Relaxed structures from a DFT study of F on O's site in amorphous In-Ga oxide (In:Ga = 1:2)

They can include metastable forms and reference structures, such as a clean host or a free molecule. Learned potentials proposed many of the starting structures, and made any amorphous part.

A periodic cell (FGa48In24O107, charge +1), relaxed in r2SCAN:
180
Lattice="13.1812 0 0 0 13.1812 0 0 0 13.1812" pbc="T T T"
O 8.071 8.604 0.117
Ga 8.165 0.6 0.243
In 1.266 8.724 0.16
In 3.707 10.894 0.245
O 2.797 4.544 0.384
O 1.48 1.942 0.59
O 7.827 5.338 0.641
O 5.22 7.347 0.928
Ga 9.713 8.791 0.871
O 8.499 12.115 0.933
O 8.641 2.189 1.044
In 11.929 6.516 1.01
Ga 4.838 0.659 1.122
In 6.902 3.468 1.113
O 3.279 12.812 1.129
O 1.649 10.597 1.417
Ga 6.846 11.35 1.439
Ga 10.458 11.904 1.432
In 7.229 7.173 1.524
Ga 0.725 12.174 1.676
O 5.08 2.274 1.944
In 10.602 2.268 1.887
O 9.379 7.353 1.972
O 2.12 8.068 2.045
Ga 2.298 4.895 2.111
O 10.068 10.135 2.128
O 12.256 11.429 2.055
O 12.417 8.153 2.216
O 0.545 5.738 2.326
O 4.163 10.065 2.278
Ga 1.068 2.076 2.365
O 12.54 2.853 2.375
O 5.72 12.532 2.358
O 10.359 0.247 2.511
O 7.258 9.943 2.476
O 11.083 5.193 2.585
In 4.263 7.782 2.758
O 1.062 0.323 2.964
Ga 12.041 9.846 2.985
Ga 2.345 9.944 3.11
O 1.81 3.506 3.249
O 7.021 3.7 3.154
O 3.447 5.812 3.196
Ga 0.757 7.576 3.205
Ga 12.698 4.467 3.298
Ga 9.995 6.444 3.421
O 6.228 7.336 3.385
Ga 8.677 10.206 3.543
Ga 4.665 11.434 3.463
In 5.708 2.259 3.903
O 0.609 9.503 3.889
O 10.13 2.453 4.087
O 2.89 11.603 4.056
Ga 9.5 0.494 4.17
O 7.715 1.054 4.211
O 8.453 5.918 4.255
O 3.297 8.821 4.352
In 8.482 3.841 4.537
O 8.679 11.784 4.515
O 8.763 8.68 4.566
O 11.196 10.118 4.591
Ga 1.749 12.932 4.626
O 11.023 7.146 4.729
Ga 7.432 7.394 4.712
F 1.126 6.756 4.794
O 5.89 11.116 4.816
O 5.169 0.512 4.934
Ga 6.902 12.75 4.944
O 12.476 4.365 5.118
In 3.179 5.091 5.109
O 4.748 3.685 5.168
O 0.343 12.163 5.508
O 12.73 1.684 5.613
Ga 11.312 2.919 5.593
Ga 10.427 8.742 5.612
O 2.479 1.052 5.713
O 10.345 0.213 5.838
In 13.043 10.138 5.891
O 9.961 4.333 6.021
Ga 3.055 8.56 6.118
O 7.449 3.359 6.325
In 11.586 5.924 6.302
O 3.75 6.81 6.258
Ga 12.158 13.135 6.306
Ga 4.129 0.703 6.495
O 6.851 7.583 6.467
O 2.061 4.303 6.631
O 11.989 8.515 6.627
In 1.139 2.417 6.774
Ga 5.658 3.574 6.763
O 1.629 9.462 6.837
In 5.549 10.915 6.839
In 9.362 11.698 6.765
O 7.311 12.533 6.805
O 9.353 9.585 6.962
O 4.418 9.214 7.244
O 11.579 11.359 7.158
Ga 5.315 6.828 7.252
O 5.185 1.92 7.414
Ga 8.995 3.377 7.455
O 10.884 2.727 7.56
O 4.361 12.411 7.585
O 13.118 6.38 7.712
Ga 7.949 8.655 7.661
O 5.248 5.02 7.786
O 10.458 6.883 7.86
O 12.286 0.583 8.074
Ga 1.235 5.167 8.086
O 8.772 1.634 8.185
O 6.991 10.153 8.171
In 6.833 0.918 8.298
O 0.228 3.606 8.381
Ga 12.111 7.868 8.379
O 2.013 1.537 8.478
Ga 10.484 0.985 8.604
Ga 1.458 9.879 8.679
O 8.502 4.559 8.781
O 12.836 9.606 8.937
O 1.809 11.68 8.935
Ga 11.753 3.451 9.05
O 5.205 7.337 9.05
O 8.089 7.485 9.007
Ga 11.587 11.07 9.029
O 9.918 12.367 8.988
Ga 4.243 8.914 9.141
Ga 9.509 6.101 9.239
In 0.647 0.165 9.388
O 2.278 5.603 9.482
O 2.53 8.78 9.588
In 3.687 12.154 9.732
O 6.62 2.436 9.836
O 10.978 4.908 9.78
In 4.361 5.347 9.764
Ga 6.671 11.048 9.756
O 4.921 10.456 9.923
O 6.519 12.836 9.907
O 4.137 0.963 10.031
O 11.114 2.014 10.143
Ga 2.76 2.145 10.055
Ga 7.512 3.931 10.249
O 11.884 7.546 10.246
Ga 7.021 6.994 10.418
O 10.623 10.155 10.399
O 12.41 12.19 10.393
O 6.325 5.303 10.53
O 3.378 3.65 10.934
O 8.788 6.366 11.046
O 1.371 1.306 11.117
O 7.874 10.588 11.053
In 9.562 11.86 11.104
In 5.721 1.333 11.325
In 12.106 5.783 11.256
Ga 11.656 8.975 11.368
O 0.273 4.203 11.456
O 6.045 8.199 11.46
Ga 9.998 2.196 11.633
O 8.788 3.598 11.616
O 3.801 6.314 11.586
O 8.994 0.631 11.744
In 1.956 5.435 11.691
O 3.024 12.066 11.763
O 13.137 9.853 12.125
Ga 12.651 11.64 12.141
Ga 6.955 9.583 12.281
In 0.024 2.384 12.401
O 5.819 3.367 12.548
Ga 9.081 5.271 12.491
Ga 4.498 7.696 12.48
Ga 2.354 0.386 12.722
O 3.913 1.528 12.698
O 0.443 6.792 12.672
O 3.221 9.002 12.658
Ga 4.001 3.379 12.771
O 10.893 11.77 12.798
O 10.885 5.299 12.872
O 11.02 8.22 12.942
O 11.249 2.17 13
O 6.361 0.497 13.123
O 0.517 12.789 13.12
O 5.86 10.737 13.167

A periodic cell (FGa48In24O107, charge +1), relaxed in HSE06:
180
Lattice="13.1812 0 0 0 13.1812 0 0 0 13.1812" pbc="T T T"
O 8.058 8.612 0.131
In 1.291 8.733 0.144
Ga 8.161 0.599 0.228
In 3.717 10.901 0.247
O 2.803 4.546 0.385
O 1.451 1.927 0.594
O 7.829 5.336 0.633
O 5.209 7.341 0.927
Ga 9.699 8.786 0.885
O 8.495 12.123 0.927
O 8.651 2.181 1.033
In 11.953 6.532 0.996
Ga 4.843 0.664 1.12
In 6.919 3.463 1.118
O 3.291 12.815 1.118
O 1.656 10.598 1.417
Ga 6.847 11.356 1.436
Ga 10.453 11.896 1.428
In 7.215 7.161 1.51
Ga 0.721 12.165 1.678
In 10.604 2.234 1.884
O 5.113 2.263 1.952
O 9.334 7.371 1.995
O 2.112 8.071 2.031
O 12.251 11.421 2.05
Ga 2.296 4.883 2.115
O 10.058 10.139 2.128
O 12.394 8.139 2.247
O 0.55 5.729 2.321
O 4.162 10.063 2.277
O 5.711 12.528 2.347
Ga 1.049 2.069 2.367
O 12.521 2.855 2.386
O 10.355 0.236 2.514
O 7.252 9.971 2.493
O 11.091 5.244 2.568
In 4.258 7.773 2.756
O 1.059 0.314 2.968
Ga 12.045 9.846 2.987
Ga 2.348 9.947 3.104
O 1.822 3.483 3.228
O 7.053 3.676 3.154
O 3.43 5.811 3.209
Ga 0.757 7.583 3.194
Ga 12.673 4.483 3.283
Ga 9.991 6.464 3.422
O 6.227 7.335 3.371
Ga 4.671 11.428 3.456
Ga 8.674 10.208 3.55
In 5.727 2.259 3.903
O 0.611 9.517 3.878
O 2.895 11.606 4.048
O 10.13 2.454 4.088
Ga 9.503 0.488 4.176
O 7.725 1.039 4.217
O 8.454 5.916 4.256
O 3.29 8.813 4.338
In 8.492 3.85 4.547
O 8.687 11.777 4.532
O 8.753 8.684 4.572
O 11.201 10.107 4.591
Ga 1.75 12.925 4.633
Ga 7.431 7.392 4.699
F 1.093 6.784 4.785
O 10.988 7.141 4.762
O 5.877 11.139 4.829
O 5.191 0.535 4.947
Ga 6.91 12.752 4.964
O 12.449 4.375 5.098
In 3.208 5.086 5.118
O 4.766 3.682 5.17
O 0.342 12.161 5.518
O 12.739 1.693 5.642
Ga 11.316 2.918 5.591
Ga 10.42 8.747 5.622
O 2.484 1.035 5.734
O 10.357 0.202 5.834
In 13.038 10.136 5.883
O 9.964 4.325 6.031
Ga 3.051 8.565 6.105
O 3.752 6.816 6.247
O 7.456 3.371 6.324
In 11.579 5.921 6.306
Ga 12.162 13.137 6.319
Ga 4.147 0.703 6.497
O 6.843 7.576 6.455
O 2.055 4.307 6.615
O 11.979 8.534 6.638
In 1.153 2.42 6.78
Ga 5.669 3.57 6.768
O 1.626 9.472 6.824
In 5.544 10.92 6.841
In 9.373 11.695 6.757
O 7.326 12.526 6.816
O 9.333 9.587 6.958
Ga 5.313 6.82 7.243
O 4.409 9.227 7.226
O 11.57 11.36 7.166
O 5.209 1.915 7.419
Ga 8.996 3.366 7.455
O 10.878 2.715 7.558
O 4.368 12.413 7.586
O 13.118 6.385 7.695
Ga 7.934 8.652 7.655
O 5.229 5.016 7.776
O 10.471 6.875 7.873
O 12.282 0.569 8.088
Ga 1.23 5.17 8.075
O 8.773 1.623 8.175
O 6.969 10.141 8.169
In 6.845 0.911 8.31
O 0.213 3.62 8.358
Ga 12.117 7.867 8.38
O 1.99 1.557 8.5
Ga 10.482 0.978 8.614
Ga 1.457 9.891 8.665
O 8.51 4.541 8.789
O 12.841 9.608 8.932
O 1.819 11.688 8.945
Ga 11.745 3.447 9.036
O 5.19 7.339 9.032
O 8.079 7.472 8.993
Ga 11.592 11.068 9.035
O 9.924 12.365 9.006
Ga 4.241 8.922 9.116
Ga 9.507 6.089 9.232
In 0.651 0.162 9.391
O 2.271 5.584 9.48
O 2.533 8.794 9.563
Ga 6.668 11.046 9.748
In 3.69 12.153 9.741
O 10.989 4.908 9.775
In 4.347 5.362 9.756
O 6.645 2.414 9.861
O 4.918 10.458 9.907
O 6.504 12.83 9.898
O 4.125 0.96 10.044
O 11.104 2.022 10.139
Ga 2.752 2.143 10.074
Ga 7.512 3.927 10.256
O 11.904 7.547 10.254
Ga 7.021 6.983 10.409
O 10.638 10.157 10.413
O 12.431 12.179 10.393
O 6.314 5.297 10.504
O 3.382 3.652 10.933
O 8.777 6.354 11.034
O 7.869 10.596 11.049
O 1.36 1.307 11.124
In 9.567 11.852 11.104
In 12.108 5.781 11.247
In 5.705 1.336 11.327
Ga 11.658 8.968 11.381
O 0.278 4.22 11.48
O 6.055 8.188 11.46
Ga 10.002 2.193 11.636
O 8.799 3.601 11.615
O 3.789 6.326 11.576
O 9.014 0.622 11.747
In 1.96 5.437 11.697
O 3.042 12.072 11.769
O 13.131 9.846 12.143
Ga 12.651 11.634 12.141
Ga 6.957 9.582 12.275
In 0.029 2.398 12.4
Ga 9.086 5.272 12.486
Ga 4.501 7.696 12.475
O 5.822 3.369 12.569
Ga 2.354 0.383 12.728
O 3.904 1.542 12.706
O 0.453 6.806 12.671
O 3.237 9.012 12.659
Ga 4.007 3.39 12.766
O 10.894 11.775 12.795
O 10.888 5.336 12.861
O 11.261 2.184 12.996
O 11.011 8.229 12.959
O 6.358 0.504 13.109
O 0.529 12.766 13.121
O 5.866 10.732 13.167

A periodic cell (FGa48In24O107, charge -1), relaxed in r2SCAN:
180
Lattice="13.1812 0 0 0 13.1812 0 0 0 13.1812" pbc="T T T"
Ga 8.204 0.594 0.188
O 7.998 8.611 0.196
In 1.275 8.688 0.17
In 3.724 10.825 0.182
O 1.639 1.866 0.527
O 7.864 5.278 0.608
O 3.001 4.594 0.657
O 5.17 7.219 0.925
O 8.534 12.092 0.86
Ga 4.841 0.561 1.009
In 11.766 6.581 1.001
Ga 9.625 8.777 0.971
O 8.688 2.148 1.054
In 6.952 3.406 1.06
O 3.269 12.71 1.053
O 1.684 10.514 1.373
Ga 6.891 11.362 1.413
Ga 10.502 11.82 1.378
In 7.199 7.061 1.498
Ga 0.777 12.104 1.606
O 4.741 2.294 1.686
In 10.729 2.174 1.865
O 9.385 7.264 2.005
O 12.308 11.311 1.966
O 2.156 8.015 2.1
O 10.049 10.122 2.174
Ga 1.269 1.999 2.307
O 12.401 8.051 2.333
O 4.188 10.012 2.266
O 5.726 12.565 2.279
O 12.756 2.823 2.379
Ga 2.431 4.809 2.382
O 10.466 0.138 2.457
O 11.066 5.14 2.527
O 0.693 5.585 2.595
O 7.236 10.03 2.554
In 4.25 7.664 2.82
O 1.071 0.246 2.899
Ga 12.096 9.793 2.994
O 6.686 3.529 3.102
Ga 2.386 9.89 3.115
O 2.421 3.124 3.2
Ga 0.784 7.479 3.207
Ga 12.595 4.427 3.286
O 6.249 7.345 3.354
Ga 4.694 11.419 3.373
Ga 9.905 6.244 3.482
O 3.376 5.82 3.558
Ga 8.674 10.195 3.612
In 4.804 2.659 3.698
O 10.277 2.361 3.915
O 0.652 9.509 3.88
O 2.924 11.591 4.006
Ga 9.658 0.376 4.136
O 7.962 1.111 4.198
O 8.31 5.687 4.165
In 8.227 3.366 4.449
O 3.339 8.793 4.394
O 8.745 8.603 4.556
O 11.237 10.027 4.595
O 8.814 11.758 4.565
Ga 1.762 12.908 4.582
Ga 7.454 7.251 4.692
O 5.159 0.869 4.837
O 10.904 7.007 4.789
O 5.894 11.4 4.77
Ga 6.812 13.084 4.916
F 0.829 6.888 4.957
O 12.419 4.401 5.118
O 4.624 3.916 5.304
In 2.837 5.047 5.537
O 0.342 12.179 5.472
O 2.473 1.088 5.591
Ga 11.258 2.923 5.574
Ga 10.435 8.654 5.6
O 12.767 1.789 5.654
O 10.43 0.239 5.849
O 9.712 3.992 5.802
In 13.05 10.14 5.891
In 12.157 6.182 6.237
Ga 3.099 8.595 6.175
Ga 12.245 0.05 6.298
Ga 4.086 0.778 6.419
O 7.327 3.12 6.408
O 6.85 7.564 6.432
O 3.672 6.822 6.478
In 1.25 2.77 6.613
O 12.049 8.435 6.618
In 9.404 11.701 6.732
O 7.286 12.678 6.735
Ga 5.604 3.584 6.808
O 1.676 9.565 6.809
In 5.618 11.018 6.777
O 9.391 9.553 6.919
O 11.617 11.314 7.148
O 4.514 9.301 7.195
Ga 5.35 6.783 7.291
Ga 8.96 3.355 7.399
O 5.035 1.964 7.454
O 4.338 12.461 7.468
O 10.876 2.765 7.563
Ga 7.942 8.675 7.603
O 0.382 6.604 7.761
O 5.459 5.04 7.875
O 10.767 6.666 7.865
O 12.246 0.548 8.08
O 7.085 10.256 8.107
In 6.801 1.038 8.219
O 1.874 1.67 8.335
O 8.778 1.662 8.277
O 0.146 3.847 8.271
Ga 12.246 7.842 8.472
Ga 10.486 0.994 8.6
O 8.602 4.598 8.729
Ga 1.528 9.923 8.664
O 2.829 4.314 8.798
Ga 1.227 5.29 8.761
O 8.227 7.519 8.942
O 12.909 9.591 8.949
O 1.861 11.727 8.908
O 9.905 12.356 8.94
Ga 11.72 3.492 9.018
O 5.365 7.417 9.05
Ga 11.638 11.058 9.003
Ga 4.346 8.964 9.09
In 0.688 0.228 9.316
Ga 9.68 6.115 9.261
O 2.625 8.757 9.456
In 3.757 12.301 9.64
Ga 6.698 11.126 9.712
Ga 2.721 2.467 9.823
O 6.565 2.558 9.757
O 6.392 12.91 9.812
O 4.039 1.159 9.93
In 4.444 5.101 9.901
O 4.958 10.529 9.859
O 11.006 4.847 9.957
O 11.168 2.004 10.136
Ga 7.602 3.971 10.169
Ga 7.03 7.019 10.279
O 11.673 7.539 10.276
O 12.462 12.186 10.337
O 1.03 6.056 10.374
O 10.642 10.175 10.371
O 6.394 5.31 10.566
O 1.396 1.319 11.023
O 8.775 6.371 10.99
O 7.86 10.632 11.036
In 9.592 11.868 11.061
In 5.671 1.437 11.251
O 3.289 3.638 11.253
In 12.325 5.772 11.272
Ga 11.588 8.966 11.401
O 3.728 6.332 11.455
O 6.077 8.17 11.461
Ga 10.044 2.198 11.606
O 8.797 3.569 11.592
O 9.024 0.631 11.686
O 3.074 12.005 11.658
O 0.239 4.143 12.062
In 1.988 5.313 12.086
O 13.133 9.807 12.092
Ga 12.679 11.598 12.068
Ga 6.958 9.576 12.251
In 0.055 2.191 12.418
Ga 9.101 5.274 12.417
Ga 4.517 7.607 12.439
Ga 2.395 0.326 12.572
O 3.98 1.362 12.594
O 5.784 3.336 12.562
O 3.24 8.926 12.652
O 10.926 11.749 12.746
O 10.871 5.373 12.805
O 11.258 2.041 13.008
O 0.383 6.82 12.981
O 10.953 8.332 13.02
O 6.409 0.539 13.051
Ga 3.983 3.183 13.06
O 0.54 12.758 13.055
O 5.882 10.735 13.158

A periodic cell (FGa48In24O107, charge -1), relaxed in HSE06:
180
Lattice="13.1812 0 0 0 13.1812 0 0 0 13.1812" pbc="T T T"
Ga 8.189 0.588 0.177
O 7.994 8.622 0.2
In 1.295 8.707 0.164
In 3.735 10.838 0.183
O 1.599 1.841 0.544
O 7.87 5.299 0.59
O 2.993 4.591 0.657
O 5.164 7.228 0.925
O 8.521 12.098 0.859
Ga 4.833 0.573 1.018
O 8.697 2.14 1.034
In 6.995 3.425 1.047
In 11.806 6.599 0.984
Ga 9.619 8.774 0.981
O 3.275 12.711 1.044
O 1.686 10.516 1.38
Ga 6.884 11.364 1.408
Ga 10.495 11.813 1.375
In 7.187 7.071 1.486
Ga 0.772 12.099 1.61
O 4.728 2.289 1.715
In 10.73 2.143 1.858
O 9.335 7.287 2.027
O 12.301 11.31 1.967
O 2.158 8.023 2.099
O 10.033 10.128 2.172
Ga 1.238 1.994 2.322
O 12.395 8.055 2.343
O 4.189 10.018 2.265
O 5.718 12.561 2.271
O 12.726 2.827 2.383
Ga 2.42 4.796 2.383
O 10.455 0.129 2.455
O 11.083 5.2 2.513
O 0.693 5.592 2.585
O 7.224 10.051 2.565
In 4.246 7.653 2.823
O 1.069 0.236 2.911
Ga 12.109 9.797 3
O 6.734 3.51 3.081
Ga 2.393 9.891 3.111
O 2.371 3.13 3.2
Ga 0.785 7.483 3.196
Ga 12.587 4.444 3.273
O 6.246 7.328 3.343
Ga 4.703 11.414 3.375
Ga 9.905 6.27 3.475
O 3.37 5.811 3.552
Ga 8.664 10.197 3.612
In 4.881 2.637 3.704
O 10.28 2.362 3.902
O 0.656 9.52 3.879
O 2.932 11.59 4.005
Ga 9.661 0.374 4.138
O 7.973 1.106 4.225
O 8.324 5.69 4.173
In 8.253 3.374 4.446
O 3.341 8.787 4.385
O 8.73 8.612 4.563
O 11.244 10.022 4.595
O 8.817 11.754 4.57
Ga 1.77 12.898 4.593
Ga 7.452 7.247 4.68
O 10.879 7.015 4.809
O 5.888 11.405 4.783
O 5.189 0.866 4.851
F 0.813 6.9 4.941
Ga 6.836 13.07 4.942
O 12.403 4.422 5.103
O 4.627 3.883 5.294
In 2.855 5.026 5.522
O 0.346 12.178 5.489
O 2.488 1.061 5.618
Ga 11.273 2.93 5.567
Ga 10.428 8.665 5.605
O 12.781 1.803 5.674
O 10.451 0.222 5.834
O 9.727 3.976 5.801
In 13.043 10.14 5.892
In 12.142 6.196 6.234
Ga 3.09 8.591 6.163
Ga 12.257 0.061 6.302
Ga 4.113 0.771 6.423
O 7.336 3.174 6.377
O 6.836 7.555 6.42
O 3.666 6.818 6.459
In 1.269 2.766 6.628
O 12.041 8.442 6.622
In 9.425 11.698 6.722
Ga 5.615 3.578 6.802
O 1.671 9.568 6.8
In 5.612 11.009 6.777
O 7.304 12.652 6.751
O 9.369 9.557 6.915
O 4.5 9.301 7.182
O 11.605 11.307 7.155
Ga 5.338 6.777 7.278
Ga 8.959 3.341 7.385
O 5.086 1.947 7.452
O 4.359 12.459 7.478
O 10.875 2.753 7.561
Ga 7.927 8.666 7.591
O 0.359 6.591 7.759
O 5.428 5.035 7.858
O 10.764 6.675 7.872
O 12.249 0.533 8.087
O 7.05 10.225 8.109
In 6.815 1.003 8.248
O 8.777 1.636 8.219
O 0.141 3.834 8.276
O 1.868 1.681 8.357
Ga 12.245 7.846 8.473
Ga 10.486 0.991 8.598
O 8.609 4.567 8.732
Ga 1.526 9.938 8.653
O 2.82 4.321 8.812
Ga 1.212 5.281 8.752
O 8.202 7.497 8.92
O 12.911 9.599 8.936
O 1.873 11.738 8.919
Ga 11.709 3.49 9.008
O 5.338 7.406 9.039
Ga 11.643 11.063 9.01
O 9.911 12.359 8.954
Ga 4.335 8.964 9.071
Ga 9.666 6.097 9.242
In 0.694 0.231 9.322
O 2.617 8.77 9.44
In 3.765 12.303 9.65
Ga 6.684 11.106 9.708
Ga 2.719 2.471 9.841
O 6.622 2.505 9.8
O 6.373 12.886 9.815
O 4.035 1.161 9.943
O 11.018 4.857 9.943
In 4.419 5.131 9.893
O 4.945 10.52 9.852
O 11.141 2.012 10.127
Ga 7.604 3.961 10.177
Ga 7.017 7.003 10.265
O 11.704 7.551 10.286
O 12.482 12.181 10.336
O 1.028 6.026 10.373
O 10.656 10.184 10.386
O 6.377 5.293 10.532
O 1.379 1.333 11.031
O 8.76 6.354 10.964
O 7.857 10.63 11.028
In 9.59 11.861 11.06
In 5.649 1.441 11.266
O 3.296 3.65 11.256
In 12.328 5.775 11.258
Ga 11.594 8.967 11.414
O 3.722 6.339 11.464
O 6.085 8.158 11.458
Ga 10.041 2.19 11.614
O 8.813 3.578 11.596
O 9.032 0.62 11.692
O 3.097 12.026 11.664
O 0.235 4.173 12.108
In 1.989 5.318 12.088
O 13.129 9.811 12.109
Ga 12.674 11.599 12.069
Ga 6.962 9.571 12.244
In 0.061 2.223 12.425
Ga 9.114 5.288 12.405
Ga 4.516 7.618 12.439
Ga 2.389 0.329 12.585
O 3.964 1.389 12.613
O 5.793 3.334 12.592
O 3.251 8.945 12.653
O 10.921 11.756 12.744
O 10.877 5.422 12.791
O 6.394 0.545 13.048
O 11.269 2.05 13.003
O 0.405 6.849 12.977
O 10.948 8.338 13.031
Ga 3.994 3.203 13.069
O 0.551 12.731 13.056
O 5.886 10.726 13.153
